Relaxed structures from a DFT study of the gas-phase ligand exchange Pt(CH3)3Cp + AlH3 → PtH(CH3)2Cp + AlH2(CH3)

They can include metastable forms and fragments. Learned potentials proposed many of the starting structures.

A free molecule (8 C, 14 H and 1 Pt atoms, singlet), relaxed in ωB97X-D3(BJ):
23
pbc="F F F"
Pt 0.107 0.041 0.014
C 0.968 0.714 1.743
H 2.019 1.002 1.604
H 0.921 -0.081 2.504
H 0.411 1.593 2.105
C 0.989 1.661 -0.88
H 2.01 1.831 -0.514
H 1.03 1.499 -1.968
H 0.389 2.561 -0.674
C 1.883 -0.917 -0.337
H 1.905 -1.859 0.233
H 2.75 -0.31 -0.045
H 1.963 -1.145 -1.412
C -1.459 -1.605 0.482
H -1.25 -2.463 1.118
C -2.007 -0.354 0.902
H -2.24 -0.076 1.93
C -2.16 0.481 -0.238
H -2.565 1.493 -0.244
C -1.724 -0.266 -1.387
H -1.727 0.085 -2.419
C -1.303 -1.545 -0.943
H -0.91 -2.341 -1.575

A free molecule (7 C, 12 H and 1 Pt atoms, singlet), relaxed in ωB97X-D3(BJ):
20
pbc="F F F"
Pt 0.455 -0.006 0.065
C 1.091 1.803 -0.665
H 1.094 2.545 0.149
H 0.392 2.133 -1.449
H 2.1 1.756 -1.095
C 1.198 -0.791 -1.68
H 2.187 -0.391 -1.937
H 0.502 -0.556 -2.501
H 1.28 -1.885 -1.581
C -0.72 -0.062 2.059
H -0.292 0.277 3.001
C -1.463 0.73 1.143
H -1.677 1.794 1.25
C -1.868 -0.095 0.046
H -2.475 0.212 -0.803
C -1.374 -1.413 0.304
H -1.509 -2.28 -0.343
C -0.665 -1.401 1.535
H -0.189 -2.257 2.011
H 1.934 -0.112 0.491

The products' complex (1 Al, 8 C, 17 H and 1 Pt atoms, singlet), relaxed in ωB97X-D3(BJ):
27
pbc="F F F"
Pt -0.046 0.573 -0.078
C 1.616 -2.793 1.12
H 2.299 -2.169 1.721
H 2.09 -2.961 0.138
H 1.563 -3.776 1.622
C 1.727 1.623 0.07
H 2.598 0.963 0.168
H 1.841 2.231 -0.839
H 1.678 2.281 0.95
C 0.998 -0.52 -1.488
H 0.403 -1.396 -1.783
H 1.162 0.127 -2.363
H 1.967 -0.858 -1.106
C -1.415 2.433 0.003
H -1.013 3.425 0.209
C -1.505 1.822 -1.292
H -1.245 2.286 -2.242
C -2.074 0.517 -1.111
H -2.272 -0.214 -1.894
C -2.293 0.314 0.278
H -2.711 -0.58 0.738
C -1.879 1.507 0.972
H -1.929 1.666 2.048
Al -0.196 -2.041 0.985
H -1.136 -2.546 -0.211
H -0.96 -1.709 2.357
H 0.731 -0.207 1.029

The reactants' complex (1 Al, 8 C, 17 H and 1 Pt atoms, singlet), relaxed in ωB97X-D3(BJ):
27
pbc="F F F"
Pt 0.671 -0.018 0.03
C 2.4 0.487 0.985
H 3.288 0.301 0.366
H 2.417 -0.178 1.865
H 2.395 1.532 1.321
C 1.267 1.498 -1.193
H 1.209 2.451 -0.654
H 2.282 1.339 -1.577
H 0.537 1.487 -2.015
C 1.764 -1.271 -1.183
H 2.026 -2.181 -0.615
H 2.699 -0.813 -1.537
H 1.175 -1.575 -2.065
C -1.6 -0.703 -0.834
H -1.499 -0.541 -1.909
C -0.966 -1.718 -0.074
H -0.312 -2.492 -0.473
C -1.534 -1.715 1.241
H -1.229 -2.364 2.062
C -2.558 -0.77 1.276
H -3.181 -0.528 2.138
C -2.609 -0.101 0.011
H -3.467 0.464 -0.371
Al -1.532 1.619 0.627
H -2.146 2.191 1.98
H -0.06 0.995 1.217
H -1.438 2.605 -0.619

An intermediate (1 Al, 8 C, 17 H and 1 Pt atoms, singlet), relaxed in ωB97X-D3(BJ):
27
pbc="F F F"
Pt 0.217 -0.045 -0.79
C 2.219 -0.081 -0.461
H 2.506 0.868 0.009
H 2.749 -0.215 -1.411
H 2.417 -0.925 0.213
C -0.316 -1.848 0.538
H -0.514 -2.944 0.408
H -1.278 -1.487 0.919
H 0.429 -1.817 1.341
C 0.556 1.593 -1.985
H 0.868 2.48 -1.415
H 1.31 1.389 -2.759
H -0.399 1.818 -2.492
C -1.489 0.541 2.504
H -1.825 0.077 3.434
C -2.366 1.008 1.436
H -3.458 0.96 1.456
C -1.604 1.533 0.43
H -1.974 2.028 -0.471
C -0.17 1.335 0.768
H 0.506 2.188 0.626
C -0.198 0.75 2.127
H 0.695 0.495 2.702
Al 0.186 -2.479 -1.406
H -1.092 -3.082 -2.13
H 1.575 -3.245 -1.37
H 0.448 -0.893 -2.219
